Relaxed crystal structures

TiTaSbO6 (P-1), relaxed in HSE06:
{"group": "P-1", "cell": {"a": 4.827, "b": 5.511, "c": 8.647, "alpha": 91.85, "beta": 106.26, "gamma": 90.35}, "sites": [["Ti", "2i", 0.0619, 0.3289, 0.1528], ["Ta", "2i", 0.4137, 0.1732, 0.8488], ["Sb", "2i", 0.3, 0.7418, 0.4984], ["O", "2i", 0.0979, 0.918, 0.7775], ["O", "2i", 0.1695, 0.4251, 0.7748], ["O", "2i", 0.2241, 0.6513, 0.0597], ["O", "2i", 0.3395, 0.1496, 0.0625], ["O", "2i", 0.3507, 0.416, 0.3624], ["O", "2i", 0.4867, 0.0871, 0.6368]]}

TiTaSbO6 (Cc), relaxed in HSE06:
{"group": "Cc", "cell": {"a": 16.59, "b": 4.839, "c": 5.522, "beta": 92.1}, "sites": [["Ta", "4a", 0.174, 0.2386, 0.172], ["Ti", "4a", 0.8262, 0.2321, 0.3285], ["Sb", "4a", -0.0053, 0.3028, 0.7457], ["O", "4a", 0.1323, 0.0384, 0.4261], ["O", "4a", 0.8565, 0.0342, 0.0844], ["O", "4a", 0.7764, 0.448, 0.6595], ["O", "4a", 0.2149, 0.4405, 0.8557], ["O", "4a", 0.0654, 0.4203, 0.0862], ["O", "4a", 0.9281, 0.4154, 0.4139]]}
